Relaxed structures from a DFT study of these cases:
- tricarbonyl(1,3-cyclohexadiene)ruthenium adsorbed on a full inhibitor layer of pyridine (bound by pyridine → pyridine*; 2.5 per nm²) on bare Ru(0001)
- the reaction Ru(chd)(CO)3 → Ru(chd)(CO)2* + CO* (Ru(chd)(CO)3 = tricarbonyl(1,3-cyclohexadiene)ruthenium) at a full inhibitor layer of pyridine (bound by pyridine → pyridine*; 2.5 per nm²) on bare Ru(0001)
- the reaction Ru(chd)(CO)3 → Ru(chd)(CO)3* (between the inhibitors; Ru(chd)(CO)3 = tricarbonyl(1,3-cyclohexadiene)ruthenium) at a full inhibitor layer of pyridine (bound by pyridine → pyridine*; 2.5 per nm²) on bare Ru(0001)
- the reaction [C5H5N]* + Ru(chd)(CO)3 → [C5H5N]Ru(chd)(CO)2* + CO (Ru(chd)(CO)3 = tricarbonyl(1,3-cyclohexadiene)ruthenium) at a full inhibitor layer of pyridine (bound by pyridine → pyridine*; 2.5 per nm²) on bare Ru(0001)
- the reaction Ru(chd)(CO)3 → C9H7O3Ru* + H* (by C-H scission; Ru(chd)(CO)3 = tricarbonyl(1,3-cyclohexadiene)ruthenium) at a full inhibitor layer of pyridine (bound by pyridine → pyridine*; 2.5 per nm²) on bare Ru(0001)
- tricarbonyl(1,3-cyclohexadiene)ruthenium adsorbed on a full inhibitor layer of pyridine (bound by pyridine → pyridine*; 2.5 per nm²), less one molecule per cell, on bare Ru(0001)
- the reaction Ru(chd)(CO)3 → Ru(chd)(CO)2* + CO* (Ru(chd)(CO)3 = tricarbonyl(1,3-cyclohexadiene)ruthenium) at a full inhibitor layer of pyridine (bound by pyridine → pyridine*; 2.5 per nm²), less one molecule per cell, on bare Ru(0001)

They can include metastable forms and reference structures, such as a clean host or a free molecule. Learned potentials proposed many of the starting structures, and made any amorphous part.

A slab (C29H28N4O3Ru101), relaxed in r2SCAN+rVV10 with the first 50 atoms held:
165
Lattice="13.485 0 0 -6.7425 11.6784 0 0 0 27.5" pbc="T T F"
Ru 0 1.557 6
Ru 2.697 1.557 6
Ru 5.394 1.557 6
Ru 8.091 1.557 6
Ru 10.788 1.557 6
Ru -1.349 3.893 6
Ru 1.348 3.893 6
Ru 4.045 3.893 6
Ru 6.742 3.893 6
Ru 9.439 3.893 6
Ru -2.697 6.229 6
Ru 0 6.229 6
Ru 2.697 6.229 6
Ru 5.394 6.229 6
Ru 8.091 6.229 6
Ru -4.046 8.564 6
Ru -1.349 8.564 6
Ru 1.348 8.564 6
Ru 4.045 8.564 6
Ru 6.742 8.564 6
Ru -5.394 10.9 6
Ru -2.697 10.9 6
Ru 0 10.9 6
Ru 2.697 10.9 6
Ru 5.394 10.9 6
Ru 1.348 0.779 8.126
Ru 4.045 0.779 8.126
Ru 6.742 0.779 8.126
Ru 9.439 0.779 8.126
Ru 12.136 0.779 8.126
Ru 0 3.114 8.126
Ru 2.697 3.114 8.126
Ru 5.394 3.114 8.126
Ru 8.091 3.114 8.126
Ru 10.788 3.114 8.126
Ru -1.349 5.45 8.126
Ru 1.348 5.45 8.126
Ru 4.045 5.45 8.126
Ru 6.742 5.45 8.126
Ru 9.439 5.45 8.126
Ru -2.697 7.786 8.126
Ru 0 7.786 8.126
Ru 2.697 7.786 8.126
Ru 5.394 7.786 8.126
Ru 8.091 7.786 8.126
Ru -4.046 10.121 8.126
Ru -1.349 10.121 8.126
Ru 1.348 10.121 8.126
Ru 4.045 10.121 8.126
Ru 6.742 10.121 8.126
Ru -0.007 1.546 10.238
Ru 2.71 1.546 10.239
Ru 8.104 1.561 10.23
Ru 10.794 1.56 10.239
Ru -1.358 3.881 10.237
Ru 1.346 3.894 10.245
Ru 6.752 3.886 10.246
Ru -2.714 6.228 10.235
Ru 0.012 6.226 10.218
Ru 5.392 6.226 10.241
Ru -1.358 8.558 10.247
Ru 1.352 8.568 10.25
Ru 4.049 8.561 10.236
Ru 6.744 8.562 10.241
Ru 2.695 10.888 10.247
Ru 5.387 1.554 10.251
Ru 4.035 3.893 10.255
Ru 9.448 3.884 10.255
Ru 2.693 6.227 10.25
Ru 8.082 6.229 10.258
Ru -4.045 8.57 10.25
Ru -5.391 10.883 10.253
Ru -2.693 10.913 10.265
Ru -0.005 10.886 10.253
Ru 5.395 10.885 10.268
Ru 6.786 0.714 12.325
Ru 1.327 0.759 12.288
Ru 9.474 0.8 12.277
Ru 12.167 0.762 12.28
Ru -0.007 3.054 12.325
Ru 2.699 3.146 12.287
Ru 5.375 3.179 12.345
Ru 4.016 5.438 12.286
Ru 6.735 5.447 12.28
Ru 9.401 5.442 12.274
Ru -1.39 5.459 12.304
Ru -2.694 7.762 12.317
Ru -0.011 7.781 12.263
Ru 5.396 7.762 12.322
Ru -1.303 10.08 12.284
Ru 1.345 10.091 12.304
Ru 6.756 10.171 12.292
Ru 8.085 3.105 12.352
Ru 10.803 3.095 12.382
Ru 1.318 5.399 12.353
Ru 2.633 7.752 12.368
Ru 8.088 7.77 12.375
Ru 4.046 10.14 12.366
Ru -4.062 10.157 12.403
Ru 4.106 0.808 12.463
H 2.604 1.513 13.331
C 3.832 7.146 14.33
C 6.216 0.617 14.438
N 4.953 1.222 14.449
C 7.451 1.328 14.438
C 7.492 2.785 14.436
C -1.928 3.537 14.44
C 0.578 3.651 14.427
C -1.848 4.99 14.447
N 0.641 5.041 14.366
C -0.604 5.673 14.379
C 9.215 7.373 14.407
N -2.938 7.788 14.404
N 5.022 7.855 14.394
C -2.713 9.139 14.397
C 2.458 9.171 14.424
C 4.908 9.236 14.438
C 4.989 2.618 14.467
C -0.622 2.895 14.477
C 6.171 3.403 14.482
C 2.543 7.74 14.511
C 8.114 8.259 14.515
C -5.083 9.679 14.486
C 3.677 9.939 14.517
H 3.933 6.077 14.556
H -1.679 9.421 14.611
C -3.735 10.123 14.553
H 1.507 3.174 14.725
H 9.066 6.333 14.696
H -0.59 6.72 14.68
H 1.523 9.645 14.728
H 5.809 9.751 14.75
H 8.337 0.793 14.776
H -0.562 1.873 14.832
H 4.059 3.085 14.782
H -2.676 5.554 14.848
H -5.845 10.374 14.819
H -0.522 11.267 14.788
H 6.088 4.424 14.85
H 1.735 7.133 14.902
H 7.176 7.9 14.923
H -3.468 11.102 14.926
H 10.772 3.085 15.047
H 8.276 3.256 15.026
H 3.659 10.932 14.951
H 1.037 0.692 15.47
H 3.312 1.29 16.061
C 1.278 0.894 16.51
C 2.549 1.244 16.835
O 4.02 5.084 16.862
H -0.701 1.376 17.145
C 3.197 4.466 17.376
O -0.676 4.869 17.371
C 0.195 0.883 17.538
C 0.306 4.323 17.613
H 6.628 11.527 17.762
C 2.979 1.456 18.204
Ru 1.866 3.412 18.241
H 4.034 1.429 18.443
C 0.648 1.576 18.808
C 2 1.455 19.223
H -0.102 1.693 19.582
C 2.031 4.345 19.857
H 2.287 1.489 20.266
O 2.121 5.032 20.776

A slab (C29H28N4O3Ru101, net moment 1 μB), relaxed in r2SCAN+rVV10 with the first 50 atoms held:
165
Lattice="13.485 0 0 -6.7425 11.6784 0 0 0 27.5" pbc="T T F"
Ru 0 1.557 6
Ru 2.697 1.557 6
Ru 5.394 1.557 6
Ru 8.091 1.557 6
Ru 10.788 1.557 6
Ru -1.349 3.893 6
Ru 1.348 3.893 6
Ru 4.045 3.893 6
Ru 6.742 3.893 6
Ru 9.439 3.893 6
Ru -2.697 6.229 6
Ru 0 6.229 6
Ru 2.697 6.229 6
Ru 5.394 6.229 6
Ru 8.091 6.229 6
Ru -4.046 8.564 6
Ru -1.349 8.564 6
Ru 1.348 8.564 6
Ru 4.045 8.564 6
Ru 6.742 8.564 6
Ru -5.394 10.9 6
Ru -2.697 10.9 6
Ru 0 10.9 6
Ru 2.697 10.9 6
Ru 5.394 10.9 6
Ru 1.348 0.779 8.126
Ru 4.045 0.779 8.126
Ru 6.742 0.779 8.126
Ru 9.439 0.779 8.126
Ru 12.136 0.779 8.126
Ru 0 3.114 8.126
Ru 2.697 3.114 8.126
Ru 5.394 3.114 8.126
Ru 8.091 3.114 8.126
Ru 10.788 3.114 8.126
Ru -1.349 5.45 8.126
Ru 1.348 5.45 8.126
Ru 4.045 5.45 8.126
Ru 6.742 5.45 8.126
Ru 9.439 5.45 8.126
Ru -2.697 7.786 8.126
Ru 0 7.786 8.126
Ru 2.697 7.786 8.126
Ru 5.394 7.786 8.126
Ru 8.091 7.786 8.126
Ru -4.046 10.121 8.126
Ru -1.349 10.121 8.126
Ru 1.348 10.121 8.126
Ru 4.045 10.121 8.126
Ru 6.742 10.121 8.126
Ru -0.005 1.547 10.236
Ru 2.709 1.547 10.236
Ru 5.387 1.553 10.249
Ru 8.101 1.564 10.232
Ru 10.795 1.562 10.24
Ru -1.359 3.884 10.237
Ru 1.348 3.893 10.245
Ru -2.715 6.23 10.237
Ru 0.009 6.223 10.22
Ru 2.693 6.216 10.242
Ru 5.392 6.229 10.239
Ru -1.359 8.56 10.25
Ru 1.35 8.572 10.249
Ru 4.053 8.561 10.233
Ru 6.738 8.558 10.244
Ru 0.001 10.882 10.247
Ru 2.688 10.89 10.243
Ru 4.039 3.89 10.255
Ru 6.751 3.883 10.251
Ru 9.447 3.884 10.253
Ru 8.079 6.228 10.262
Ru -4.046 8.568 10.253
Ru -5.388 10.882 10.252
Ru -2.694 10.911 10.267
Ru 5.401 10.887 10.263
Ru 6.79 0.708 12.326
Ru 1.326 0.758 12.285
Ru 9.469 0.804 12.271
Ru 12.178 0.766 12.273
Ru -0.007 3.057 12.319
Ru 2.702 3.146 12.288
Ru 5.379 3.17 12.349
Ru 4.016 5.432 12.277
Ru 9.396 5.44 12.274
Ru -1.391 5.461 12.308
Ru 6.721 5.457 12.28
Ru 2.644 7.729 12.314
Ru -2.7 7.76 12.327
Ru -0.007 7.783 12.262
Ru 5.375 7.771 12.347
Ru -1.299 10.08 12.283
Ru 6.758 10.17 12.288
Ru 8.08 3.11 12.36
Ru 10.804 3.089 12.382
Ru 1.322 5.402 12.357
Ru 8.082 7.765 12.383
Ru 1.385 10.071 12.352
Ru -4.054 10.156 12.402
Ru 4.063 10.16 12.351
Ru 4.106 0.801 12.455
H 2.6 1.511 13.321
C 6.184 0.571 14.433
N 4.92 1.172 14.448
C 7.418 1.285 14.44
C 7.454 2.743 14.44
C -1.912 3.497 14.441
C 0.591 3.669 14.422
N 0.624 5.058 14.367
C -0.637 5.663 14.388
C 3.671 7.341 14.375
C 9.152 7.377 14.419
N -2.993 7.775 14.414
N 4.877 8.025 14.398
C -2.751 9.122 14.417
C 2.275 9.409 14.423
C 4.761 9.415 14.427
C 4.954 2.566 14.475
C -0.59 2.884 14.471
C 6.13 3.355 14.498
C -1.865 4.952 14.452
C 2.388 7.957 14.469
C 8.064 8.28 14.523
C -5.116 9.696 14.485
C 3.535 10.125 14.509
H 3.744 6.282 14.628
H -1.715 9.39 14.635
C -3.76 10.121 14.558
H 1.534 3.209 14.705
H 8.993 6.341 14.717
H -0.646 6.708 14.694
H 5.662 9.93 14.741
H 8.302 0.752 14.785
H -0.496 1.859 14.811
H 4.02 3.031 14.775
H -2.711 5.497 14.843
H -5.875 10.401 14.808
H -0.552 11.218 14.773
H 6.042 4.374 14.865
H 1.574 7.355 14.858
H 7.113 7.945 14.921
H 1.414 9.849 14.929
H -3.475 11.102 14.918
H 3.551 11.133 14.911
H 10.799 3.025 15.048
H 8.24 3.215 15.028
H 1.465 0.73 15.605
O 3.364 4.786 16.486
C 1.524 0.9 16.676
H 3.609 1.341 16.672
H -0.557 1.306 16.877
C 2.562 4.286 17.141
C 2.86 0.915 17.345
C 0.403 1.257 17.379
H -3.538 11.564 17.542
O -1.15 5.013 17.632
C -0.202 4.433 17.919
Ru 1.369 3.447 18.367
C 2.793 1.694 18.644
C 0.401 1.462 18.81
H 3.74 1.89 19.134
H -0.526 1.423 19.365
C 1.646 1.561 19.47
C 1.742 4.521 19.876
H 1.693 1.657 20.547
O 1.959 5.276 20.714

A slab (C29H28N4O3Ru101), relaxed in r2SCAN+rVV10 with the first 50 atoms held:
165
Lattice="13.485 0 0 -6.7425 11.6784 0 0 0 27.5" pbc="T T F"
Ru 0 1.557 6
Ru 2.697 1.557 6
Ru 5.394 1.557 6
Ru 8.091 1.557 6
Ru 10.788 1.557 6
Ru -1.349 3.893 6
Ru 1.348 3.893 6
Ru 4.045 3.893 6
Ru 6.742 3.893 6
Ru 9.439 3.893 6
Ru -2.697 6.229 6
Ru 0 6.229 6
Ru 2.697 6.229 6
Ru 5.394 6.229 6
Ru 8.091 6.229 6
Ru -4.046 8.564 6
Ru -1.349 8.564 6
Ru 1.348 8.564 6
Ru 4.045 8.564 6
Ru 6.742 8.564 6
Ru -5.394 10.9 6
Ru -2.697 10.9 6
Ru 0 10.9 6
Ru 2.697 10.9 6
Ru 5.394 10.9 6
Ru 1.348 0.779 8.126
Ru 4.045 0.779 8.126
Ru 6.742 0.779 8.126
Ru 9.439 0.779 8.126
Ru 12.136 0.779 8.126
Ru 0 3.114 8.126
Ru 2.697 3.114 8.126
Ru 5.394 3.114 8.126
Ru 8.091 3.114 8.126
Ru 10.788 3.114 8.126
Ru -1.349 5.45 8.126
Ru 1.348 5.45 8.126
Ru 4.045 5.45 8.126
Ru 6.742 5.45 8.126
Ru 9.439 5.45 8.126
Ru -2.697 7.786 8.126
Ru 0 7.786 8.126
Ru 2.697 7.786 8.126
Ru 5.394 7.786 8.126
Ru 8.091 7.786 8.126
Ru -4.046 10.121 8.126
Ru -1.349 10.121 8.126
Ru 1.348 10.121 8.126
Ru 4.045 10.121 8.126
Ru 6.742 10.121 8.126
Ru -0.002 1.543 10.24
Ru 5.388 1.56 10.249
Ru 8.104 1.563 10.218
Ru 10.8 1.56 10.24
Ru -1.359 3.884 10.235
Ru 1.348 3.892 10.25
Ru 6.747 3.881 10.247
Ru -2.716 6.23 10.238
Ru 0.009 6.221 10.222
Ru 2.693 6.216 10.244
Ru 5.391 6.227 10.242
Ru 1.349 8.571 10.249
Ru 4.051 8.561 10.232
Ru 6.738 8.562 10.246
Ru 0.001 10.882 10.246
Ru 2.69 10.888 10.245
Ru 2.713 1.544 10.251
Ru 4.036 3.889 10.262
Ru 9.445 3.885 10.254
Ru 8.078 6.228 10.263
Ru -4.049 8.571 10.253
Ru -1.362 8.56 10.25
Ru -5.389 10.887 10.261
Ru -2.693 10.914 10.278
Ru 5.399 10.886 10.269
Ru 6.771 0.72 12.299
Ru 1.357 0.776 12.275
Ru 9.46 0.802 12.27
Ru 12.171 0.765 12.279
Ru -0.006 3.05 12.319
Ru 2.701 3.116 12.278
Ru 8.076 3.109 12.344
Ru 4.012 5.436 12.283
Ru 9.399 5.443 12.275
Ru -1.394 5.463 12.308
Ru 6.723 5.451 12.282
Ru 2.636 7.728 12.324
Ru -2.705 7.761 12.322
Ru -0.009 7.784 12.261
Ru 5.373 7.769 12.341
Ru -1.301 10.082 12.288
Ru 1.376 10.073 12.344
Ru 6.755 10.171 12.295
Ru 4.085 0.813 12.419
Ru 10.803 3.095 12.373
Ru 5.369 3.157 12.355
Ru 1.322 5.398 12.362
Ru 8.083 7.764 12.387
Ru -4.057 10.168 12.397
Ru 4.055 10.156 12.357
N 0.589 5.021 14.34
C 6.275 0.616 14.386
C 7.492 1.375 14.362
C 7.475 2.826 14.424
C -1.956 3.487 14.447
C 0.545 3.63 14.393
C -0.661 5.644 14.394
C 3.674 7.3 14.37
C 9.147 7.416 14.427
N -2.997 7.813 14.402
N 4.885 7.979 14.396
C -2.759 9.163 14.382
C 2.302 9.373 14.432
C 4.779 9.367 14.431
C 4.977 2.58 14.518
C -0.643 2.856 14.475
C 6.135 3.404 14.462
C -1.895 4.942 14.455
C 2.396 7.924 14.481
C 8.059 8.321 14.526
C -5.125 9.738 14.48
C 3.56 10.087 14.518
C -3.768 10.161 14.535
N 4.996 1.182 14.649
H 1.49 3.164 14.647
H 3.743 6.237 14.623
H -1.723 9.438 14.594
H 8.403 0.863 14.674
H 8.988 6.387 14.745
H -0.655 6.686 14.707
H 5.685 9.873 14.743
H -0.387 11.268 14.723
H -0.557 1.838 14.843
H 4.047 3.033 14.84
H 6.031 4.433 14.803
H -2.742 5.496 14.832
H -5.876 10.45 14.807
H 1.575 7.336 14.874
H 7.111 7.98 14.929
H 1.429 9.824 14.906
H -3.481 11.136 14.91
H 3.579 11.089 14.932
H 10.746 3.023 15.046
H 8.242 3.314 15.02
H 1.979 1.4 15.52
H 2.517 3.582 16.247
C 1.894 1.514 16.613
H 0.819 1.463 16.836
Ru 4.811 0.799 16.977
C -1.328 10.693 16.993
H -4.5 11.054 17.038
C 2.469 2.863 17.069
C 9.323 4.682 17.061
O -0.945 9.608 17.12
C 2.625 0.366 17.264
C 6.545 1.444 17.304
O 7.575 1.85 17.636
C 3.844 2.686 17.675
H 1.798 3.32 17.808
H 4.446 3.587 17.753
O 9.843 4.405 18.02
C 3.3 0.502 18.508
C 3.989 1.727 18.725
H -3.336 11.354 19.199
H 4.614 1.871 19.598

A slab (C28H28N4O2Ru101), relaxed in r2SCAN+rVV10 with the first 50 atoms held:
163
Lattice="13.485 0 0 -6.7425 11.6784 0 0 0 27.5" pbc="T T F"
Ru 0 1.557 6
Ru 2.697 1.557 6
Ru 5.394 1.557 6
Ru 8.091 1.557 6
Ru 10.788 1.557 6
Ru -1.349 3.893 6
Ru 1.348 3.893 6
Ru 4.045 3.893 6
Ru 6.742 3.893 6
Ru 9.439 3.893 6
Ru -2.697 6.229 6
Ru 0 6.229 6
Ru 2.697 6.229 6
Ru 5.394 6.229 6
Ru 8.091 6.229 6
Ru -4.046 8.564 6
Ru -1.349 8.564 6
Ru 1.348 8.564 6
Ru 4.045 8.564 6
Ru 6.742 8.564 6
Ru -5.394 10.9 6
Ru -2.697 10.9 6
Ru 0 10.9 6
Ru 2.697 10.9 6
Ru 5.394 10.9 6
Ru 1.348 0.779 8.126
Ru 4.045 0.779 8.126
Ru 6.742 0.779 8.126
Ru 9.439 0.779 8.126
Ru 12.136 0.779 8.126
Ru 0 3.114 8.126
Ru 2.697 3.114 8.126
Ru 5.394 3.114 8.126
Ru 8.091 3.114 8.126
Ru 10.788 3.114 8.126
Ru -1.349 5.45 8.126
Ru 1.348 5.45 8.126
Ru 4.045 5.45 8.126
Ru 6.742 5.45 8.126
Ru 9.439 5.45 8.126
Ru -2.697 7.786 8.126
Ru 0 7.786 8.126
Ru 2.697 7.786 8.126
Ru 5.394 7.786 8.126
Ru 8.091 7.786 8.126
Ru -4.046 10.121 8.126
Ru -1.349 10.121 8.126
Ru 1.348 10.121 8.126
Ru 4.045 10.121 8.126
Ru 6.742 10.121 8.126
Ru -0.003 1.545 10.246
Ru 5.393 1.552 10.249
Ru 8.096 1.558 10.233
Ru 10.796 1.561 10.242
Ru -1.359 3.879 10.242
Ru 1.346 3.893 10.246
Ru 6.756 3.888 10.23
Ru -2.711 6.225 10.237
Ru 0.01 6.225 10.221
Ru 2.692 6.227 10.248
Ru 5.393 6.228 10.242
Ru -4.045 8.568 10.248
Ru 4.049 8.562 10.235
Ru 6.745 8.565 10.243
Ru 2.691 10.887 10.249
Ru 2.711 1.545 10.25
Ru 4.032 3.895 10.251
Ru 9.451 3.883 10.254
Ru 8.084 6.229 10.262
Ru -1.359 8.561 10.25
Ru 1.35 8.571 10.251
Ru -5.394 10.889 10.259
Ru -2.691 10.916 10.275
Ru -0.004 10.89 10.265
Ru 5.394 10.883 10.271
Ru 1.355 0.766 12.275
Ru 9.468 0.801 12.272
Ru 12.162 0.756 12.284
Ru 0.002 3.044 12.329
Ru 2.699 3.124 12.272
Ru 8.086 3.099 12.341
Ru 5.368 3.163 12.302
Ru -1.386 5.447 12.313
Ru 1.322 5.401 12.349
Ru 6.734 5.436 12.283
Ru 9.406 5.439 12.277
Ru 4.013 5.45 12.28
Ru -2.689 7.756 12.322
Ru -0.01 7.785 12.264
Ru 5.394 7.763 12.323
Ru -1.308 10.082 12.294
Ru 1.343 10.096 12.316
Ru 6.753 10.17 12.298
Ru 6.762 0.725 12.359
Ru 4.069 0.839 12.416
Ru 10.803 3.083 12.387
Ru 2.63 7.752 12.365
Ru 8.087 7.762 12.369
Ru 4.04 10.14 12.365
Ru -4.058 10.154 12.373
C 3.796 7.148 14.329
C 4.961 2.806 14.413
C 7.483 2.789 14.414
C -1.839 3.494 14.442
C 6.209 3.499 14.368
C 0.661 3.628 14.411
N 0.705 5.021 14.36
C -0.546 5.641 14.392
C 9.228 7.325 14.396
N -2.929 7.748 14.407
N 5.002 7.835 14.396
C -2.714 9.101 14.376
C 2.462 9.201 14.426
C 4.913 9.216 14.448
C 6.058 0.717 14.485
C 7.339 1.338 14.463
C -0.531 2.857 14.488
C -1.783 4.947 14.465
C 2.519 7.768 14.509
C 8.116 8.201 14.513
C -5.097 9.621 14.469
C 3.695 9.943 14.521
C -3.752 10.075 14.498
N 4.829 1.413 14.607
H 3.873 6.076 14.559
H -1.69 9.396 14.621
H 1.603 3.156 14.696
H 4.081 3.36 14.715
H 6.202 4.552 14.658
H 9.087 6.28 14.678
H -0.539 6.689 14.691
H 1.535 9.692 14.734
H 8.185 0.753 14.816
H 5.82 9.715 14.763
H -5.851 10.322 14.806
H -0.45 1.844 14.863
H -2.618 5.499 14.867
H 1.699 7.181 14.903
H 7.184 7.835 14.926
H -3.5 11.062 14.86
H -0.736 11.377 14.851
H 10.853 3.021 15.021
H 8.275 3.229 15.017
H 3.697 10.936 14.956
O 1.052 0.611 16.234
C 2.184 0.849 16.32
H 4.698 4.817 16.286
Ru 3.957 1.295 16.743
H 6.634 3.671 16.815
H 2.49 3.843 16.937
C -2.251 11.191 17.034
C 3.422 3.413 17.299
C 4.614 4.347 17.27
O -1.927 10.13 17.36
C 5.911 3.606 17.629
C 5.644 2.149 17.948
H 4.439 5.173 17.971
H 6.531 1.542 18.11
C 3.306 2.499 18.397
H 6.391 4.081 18.494
C 4.504 1.824 18.75
H 2.366 2.261 18.881
H 4.506 1.05 19.508

A slab (C29H28N4O3Ru101), relaxed in r2SCAN+rVV10 with the first 50 atoms held:
165
Lattice="13.485 0 0 -6.7425 11.6784 0 0 0 27.5" pbc="T T F"
Ru 0 1.557 6
Ru 2.697 1.557 6
Ru 5.394 1.557 6
Ru 8.091 1.557 6
Ru 10.788 1.557 6
Ru -1.349 3.893 6
Ru 1.348 3.893 6
Ru 4.045 3.893 6
Ru 6.742 3.893 6
Ru 9.439 3.893 6
Ru -2.697 6.229 6
Ru 0 6.229 6
Ru 2.697 6.229 6
Ru 5.394 6.229 6
Ru 8.091 6.229 6
Ru -4.046 8.564 6
Ru -1.349 8.564 6
Ru 1.348 8.564 6
Ru 4.045 8.564 6
Ru 6.742 8.564 6
Ru -5.394 10.9 6
Ru -2.697 10.9 6
Ru 0 10.9 6
Ru 2.697 10.9 6
Ru 5.394 10.9 6
Ru 1.348 0.779 8.126
Ru 4.045 0.779 8.126
Ru 6.742 0.779 8.126
Ru 9.439 0.779 8.126
Ru 12.136 0.779 8.126
Ru 0 3.114 8.126
Ru 2.697 3.114 8.126
Ru 5.394 3.114 8.126
Ru 8.091 3.114 8.126
Ru 10.788 3.114 8.126
Ru -1.349 5.45 8.126
Ru 1.348 5.45 8.126
Ru 4.045 5.45 8.126
Ru 6.742 5.45 8.126
Ru 9.439 5.45 8.126
Ru -2.697 7.786 8.126
Ru 0 7.786 8.126
Ru 2.697 7.786 8.126
Ru 5.394 7.786 8.126
Ru 8.091 7.786 8.126
Ru -4.046 10.121 8.126
Ru -1.349 10.121 8.126
Ru 1.348 10.121 8.126
Ru 4.045 10.121 8.126
Ru 6.742 10.121 8.126
Ru 10.769 1.555 10.241
Ru 1.354 3.89 10.246
Ru 4.049 3.88 10.245
Ru 6.737 3.882 10.244
Ru -2.688 6.229 10.237
Ru 0.005 6.235 10.207
Ru 2.709 6.226 10.239
Ru 5.401 6.231 10.224
Ru -4.05 8.562 10.234
Ru -2.698 10.902 10.245
Ru 2.709 10.903 10.21
Ru 5.394 10.904 10.249
Ru 8.103 1.538 10.252
Ru 0.004 1.581 10.257
Ru 2.706 1.553 10.262
Ru 5.39 1.561 10.27
Ru -1.336 3.89 10.27
Ru 9.441 3.9 10.255
Ru 8.093 6.244 10.253
Ru -1.341 8.565 10.255
Ru 1.348 8.558 10.253
Ru 4.058 8.571 10.262
Ru 6.736 8.571 10.266
Ru -5.395 10.89 10.252
Ru 0.004 10.908 10.256
Ru 4.087 5.432 12.244
Ru 1.345 0.767 12.302
Ru 12.194 0.768 12.338
Ru 2.698 3.11 12.266
Ru 8.081 3.129 12.261
Ru 10.762 3.167 12.312
Ru 6.746 5.441 12.274
Ru -1.333 5.464 12.341
Ru 1.451 5.492 12.341
Ru 9.435 5.453 12.281
Ru -2.685 7.779 12.309
Ru -0.008 7.797 12.276
Ru 2.696 7.783 12.253
Ru -4.041 10.132 12.334
Ru -1.329 10.106 12.267
Ru 1.317 10.09 12.297
Ru 6.708 10.094 12.309
Ru 4.049 0.77 12.407
Ru 6.734 0.778 12.373
Ru 0.041 3.123 12.403
Ru 5.403 3.14 12.442
Ru 5.356 7.747 12.382
Ru 8.045 7.778 12.381
Ru 4.091 10.091 12.37
Ru 9.451 0.818 12.501
H 8.09 4.715 13.343
C 2.77 10.744 13.778
C 12.972 0.403 14.123
C 10.237 1.852 14.078
C -0.272 6.17 14.311
C 5.964 0.333 14.445
C 1.669 4.788 14.39
N 1.121 6.049 14.352
C -4.026 7.169 14.379
N -2.845 7.873 14.397
C 8.092 9.199 14.431
C -2.949 9.253 14.363
O 1.794 10.225 14.405
N 4.568 0.444 14.478
C 6.826 1.452 14.515
C 4.021 1.689 14.493
C 6.233 2.777 14.519
C 4.815 2.898 14.544
O 10.146 3.013 14.488
C 0.859 3.584 14.473
C -0.551 3.726 14.505
C -1.144 5.053 14.473
N 4.837 7.202 14.469
C 8.174 7.776 14.523
H 3.282 8.57 14.547
C -4.18 9.967 14.476
O 0.607 0.519 14.606
H 6.277 5.72 14.62
H 9.556 6.108 14.62
H -0.645 7.158 14.59
H -2.032 9.773 14.627
Ru 11.08 0.182 14.72
H 7.163 9.674 14.741
H 2.992 1.722 14.838
H 2.682 4.762 14.781
H -0.388 11.047 14.756
H 7.82 1.324 14.922
H 1.289 2.693 14.912
H -1.136 2.924 14.924
H 6.842 3.587 14.901
H -4.175 10.958 14.9
H 4.362 3.779 14.976
H -2.102 5.196 14.958
H 7.383 7.225 15.001
C 5.445 6.193 15.137
C 3.759 7.749 15.069
C 3.264 7.32 16.291
C 5.043 5.748 16.383
H -0.694 1.559 16.548
C 11.781 1.164 16.603
H 3.366 9.918 16.569
C 3.567 10.979 16.612
H 2.364 7.783 16.674
C 4.91 11.429 16.71
H 10.716 3.024 16.773
H 5.756 10.753 16.779
H 5.598 4.948 16.858
C 9.217 0.176 17.021
C 3.922 6.315 16.979
H 1.475 11.433 17.022
C 10.78 2.062 17.292
C 9.423 1.451 17.392
H 8.598 2.068 17.73
H 3.568 5.969 17.942
H 11.159 2.303 18.3
